Relaxed structures: F-43m AlAs(110) on Pnma Sr3SiO(001)

3 cells of AlAs(110) on 1 of Sr3SiO(001), with [1-1-2] along [100]; the film is strained by +2.5% and +2.4% in the plane and −1.3% along its normal. The learned potential PET-MAD placed the film on the substrate, for up to three pairs of terminations. DFT then relaxed up to 6 Å on each side of the interface, with the rest of the substrate held and the rest of the film rigid, and the same atoms of each slab alone.

The interface (27 Al, 27 As, 14 O, 14 Si and 42 Sr atoms), relaxed in r2SCAN+rVV10:
124
Lattice="7.1072 0 0 0 10.0566 0 0 0 56" pbc="T T F"
Sr 0.956 9.999 7.335
Sr 5.997 5.068 7.386
Sr 3.593 2.464 8.28
O 3.12 0.026 8.566
O 3.875 4.967 8.639
Sr 3.546 7.569 8.717
Si 7.077 7.533 8.82
Si 7.031 2.485 8.871
Sr 1.688 4.856 10.15
Sr 5.299 0.147 10.417
Sr 1.795 0.265 10.558
Sr 5.162 4.786 10.717
Sr 7.073 7.525 11.909
Si 3.502 2.482 12.212
Si 3.632 7.553 12.175
O 0.04 5.03 12.266
O 7.1 10.038 12.275
Sr 0.044 2.514 12.625
Sr 1.954 5.318 13.829
Sr 1.954 9.767 13.829
Sr 5.507 5.318 14.186
Sr 5.507 9.767 14.186
Sr 3.598 2.514 15.39
O 3.554 0 15.788
Si 6.99 2.514 15.812
O 3.554 5.028 15.788
Si 0.117 7.543 15.763
Sr 3.509 7.543 16.185
Sr 1.6 0.29 17.389
Sr 1.6 4.738 17.389
Sr 5.154 0.29 17.746
Sr 5.154 4.738 17.746
Sr 7.063 7.543 18.95
O 0 0 19.348
Si 3.437 2.514 19.323
O 0 5.028 19.348
Si 3.671 7.543 19.373
Sr 0.044 2.514 19.745
Sr 1.954 5.318 20.95
Sr 1.954 9.767 20.95
Sr 5.507 5.318 21.306
Sr 5.507 9.767 21.306
Sr 3.598 2.514 22.51
O 3.554 0 22.908
Si 6.99 2.514 22.933
O 3.554 5.028 22.908
Si 0.117 7.543 22.883
Sr 3.509 7.543 23.306
Sr 1.6 0.29 24.51
Sr 1.6 4.738 24.51
Sr 5.154 0.29 24.867
Sr 5.154 4.738 24.867
Sr 7.063 7.543 26.071
O 0.018 0.035 26.428
O 7.072 4.985 26.421
Si 3.471 2.533 26.496
Si 3.689 7.607 26.457
Sr 0.032 2.519 26.846
Sr 2.007 5.323 27.856
Sr 1.978 9.908 28.218
Sr 5.508 9.751 28.349
Sr 5.368 5.216 28.584
Si 0.267 7.421 29.383
Sr 3.492 2.567 29.74
O 3.216 5.139 29.883
Si 0.062 2.273 30.011
O 3.795 10.039 29.951
Sr 3.359 7.644 30.615
Sr 1.208 4.826 31.31
Al 6.952 7.895 31.603
Sr 5.118 0.507 31.905
Al 0.939 1.8 32.362
As 5.699 5.948 32.531
As 1.308 9.455 32.66
As 3.234 2.759 32.851
Al 3.756 5.011 33.503
As 6.748 2.662 34.55
Al 6.727 5.169 34.679
As 1.976 6.169 34.681
As 4.438 9.431 34.68
Al 2.103 8.723 34.807
Al 4.362 1.838 34.893
Al 0.79 1.904 36.638
Al 3.212 5.269 36.716
As 5.575 6.11 36.669
Al 5.564 8.638 36.666
As 0.796 9.47 36.735
As 3.134 2.792 36.759
Al 4.387 1.909 38.675
As 6.734 2.762 38.674
Al 6.756 5.261 38.675
As 1.995 6.114 38.674
Al 2.018 8.613 38.675
As 4.364 9.466 38.674
Al 0.833 1.909 40.653
As 3.18 2.762 40.653
Al 3.202 5.261 40.653
As 5.549 6.114 40.653
Al 5.571 8.613 40.653
As 0.811 9.466 40.653
Al 4.387 1.909 42.632
As 6.734 2.762 42.632
Al 6.756 5.261 42.632
As 1.995 6.114 42.632
Al 2.018 8.613 42.632
As 4.364 9.466 42.632
Al 0.841 1.902 44.593
As 3.199 2.747 44.623
Al 3.21 5.254 44.593
As 5.568 6.099 44.623
Al 5.579 8.606 44.593
As 0.83 9.452 44.623
As 6.72 2.772 46.576
As 1.982 6.124 46.576
As 4.351 9.476 46.576
Al 4.378 1.915 46.667
Al 6.747 5.267 46.667
Al 2.008 8.619 46.667
Al 1.178 1.666 48.071
Al 3.547 5.018 48.071
Al 5.916 8.37 48.071
As 3.297 2.682 48.738
As 5.666 6.034 48.738
As 0.928 9.386 48.738

The strained slab of F-43m AlAs(110) alone (27 Al and 27 As atoms), relaxed in r2SCAN+rVV10:
54
Lattice="7.1072 0 0 0 10.0566 0 0 0 30.24" pbc="T T F"
As 3.288 2.668 7.037
As 5.657 6.019 7.038
As 0.917 9.372 7.038
Al 1.168 1.654 7.693
Al 3.537 5.006 7.692
Al 5.904 8.357 7.693
Al 4.371 1.911 9.106
Al 6.738 5.261 9.108
Al 1.999 8.614 9.106
As 6.714 2.764 9.192
As 1.976 6.115 9.192
As 4.344 9.468 9.192
As 3.193 2.745 11.148
As 5.561 6.1 11.15
As 0.823 9.45 11.15
Al 0.834 1.899 11.177
Al 3.204 5.252 11.177
Al 5.571 8.605 11.178
Al 4.379 1.907 13.14
As 6.725 2.76 13.14
Al 6.748 5.26 13.14
As 1.987 6.112 13.14
Al 2.01 8.612 13.14
As 4.356 9.465 13.14
Al 0.825 1.907 15.119
As 3.172 2.76 15.119
Al 3.194 5.26 15.119
As 5.541 6.112 15.119
Al 5.563 8.612 15.119
As 0.803 9.465 15.119
Al 4.379 1.907 17.097
As 6.725 2.76 17.097
Al 6.748 5.26 17.097
As 1.987 6.112 17.097
Al 2.01 8.612 17.097
As 4.356 9.465 17.097
Al 0.833 1.9 19.059
As 3.191 2.746 19.089
Al 3.202 5.253 19.059
As 5.56 6.098 19.089
Al 5.571 8.605 19.059
As 0.822 9.45 19.089
As 6.712 2.77 21.042
As 1.974 6.123 21.042
As 4.343 9.475 21.042
Al 4.369 1.913 21.133
Al 6.739 5.265 21.133
Al 2 8.618 21.133
Al 1.17 1.665 22.537
Al 3.539 5.017 22.537
Al 5.908 8.369 22.537
As 3.289 2.681 23.203
As 5.658 6.033 23.203
As 0.92 9.385 23.203

The interface (27 Al, 27 As, 14 O, 14 Si and 42 Sr atoms), relaxed in r2SCAN+rVV10:
124
Lattice="7.1072 0 0 0 10.0566 0 0 0 56" pbc="T T F"
Sr 5.824 5.06 7.11
Sr 5.819 10.026 7.108
Sr 3.343 2.517 8.073
O 3.723 0.046 8.404
O 3.723 4.984 8.406
Sr 3.45 7.542 8.505
Si 6.992 7.544 8.516
Si 6.879 2.513 8.604
Sr 1.541 0.147 9.872
Sr 1.543 4.88 9.878
Sr 5.056 0.238 10.465
Sr 5.056 4.787 10.464
Sr 7.034 7.542 11.626
Si 3.354 2.515 11.934
Si 3.598 7.54 11.923
O 7.098 5.041 11.973
O 7.098 10.041 11.973
Sr 0.044 2.514 12.329
Sr 1.954 5.318 13.533
Sr 1.954 9.767 13.533
Sr 5.507 5.318 13.89
Sr 5.507 9.767 13.89
Sr 3.598 2.514 15.094
O 3.554 0 15.492
Si 6.99 2.514 15.517
O 3.554 5.028 15.492
Si 0.117 7.543 15.467
Sr 3.509 7.543 15.889
Sr 1.6 0.29 17.093
Sr 1.6 4.738 17.093
Sr 5.154 0.29 17.45
Sr 5.154 4.738 17.45
Sr 7.063 7.543 18.654
Si 3.437 2.514 19.027
O 0 0 19.052
O 0 5.028 19.052
Si 3.671 7.543 19.077
Sr 0.044 2.514 19.45
Sr 1.954 5.318 20.654
Sr 1.954 9.767 20.654
Sr 5.507 5.318 21.011
Sr 5.507 9.767 21.011
Sr 3.598 2.514 22.214
O 3.554 0 22.612
Si 6.99 2.514 22.637
O 3.554 5.028 22.612
Si 0.117 7.543 22.587
Sr 3.509 7.543 23.01
Sr 1.6 0.29 24.214
Sr 1.6 4.738 24.214
Sr 5.154 0.29 24.571
Sr 5.154 4.738 24.571
Sr 7.063 7.543 25.775
O 0.006 0.058 26.124
O 0.014 4.976 26.147
Si 3.766 7.536 26.063
Si 3.486 2.519 26.268
Sr 0.126 2.514 26.62
Sr 2.077 5.405 27.658
Sr 2.066 9.674 27.655
Sr 5.505 5.198 28.211
Sr 5.486 9.906 28.178
Si 0.177 7.58 29.245
O 3.437 9.932 29.591
Sr 3.657 2.515 29.698
O 3.437 5.161 29.652
Si 7.014 2.547 29.89
Sr 4.058 7.544 30.367
Sr 1.396 0.06 31.009
Sr 1.397 5.195 30.996
Al 6.276 2.578 32.378
As 3.907 1.543 32.755
As 6.07 5.072 32.818
As 1.827 8.003 33.018
Al 3.767 9.351 33.647
Al 0.853 6.007 34.098
As 0.384 1.545 34.61
Al 2.76 2.272 34.819
As 2.766 4.748 34.919
Al 5.07 5.682 34.921
Al 0.545 9.118 34.858
As 5.344 8.171 34.99
As 3.994 1.499 36.838
Al 6.377 2.292 36.758
As 6.341 4.804 36.861
Al 1.587 5.686 36.903
As 1.663 8.209 36.873
Al 4.005 9.079 36.9
As 0.455 1.481 38.839
Al 2.801 2.334 38.839
As 2.824 4.833 38.839
Al 5.17 5.686 38.839
As 5.193 8.186 38.839
Al 0.432 9.039 38.839
As 4.008 1.481 40.817
Al 6.355 2.334 40.817
As 6.377 4.833 40.817
Al 1.617 5.686 40.817
As 1.639 8.186 40.817
Al 3.986 9.039 40.817
As 0.455 1.481 42.796
Al 2.801 2.334 42.796
As 2.824 4.833 42.796
Al 5.17 5.686 42.796
As 5.193 8.186 42.796
Al 0.432 9.039 42.796
As 3.989 1.496 44.787
Al 6.347 2.341 44.757
As 6.358 4.848 44.787
Al 1.609 5.694 44.757
As 1.62 8.2 44.787
Al 3.978 9.046 44.757
As 0.468 1.471 46.74
As 2.837 4.824 46.74
As 5.206 8.176 46.74
Al 2.811 2.328 46.831
Al 5.18 5.681 46.831
Al 0.442 9.033 46.831
Al 6.01 2.577 48.235
Al 1.272 5.929 48.235
Al 3.641 9.281 48.235
As 3.891 1.561 48.902
As 6.26 4.913 48.902
As 1.522 8.265 48.902
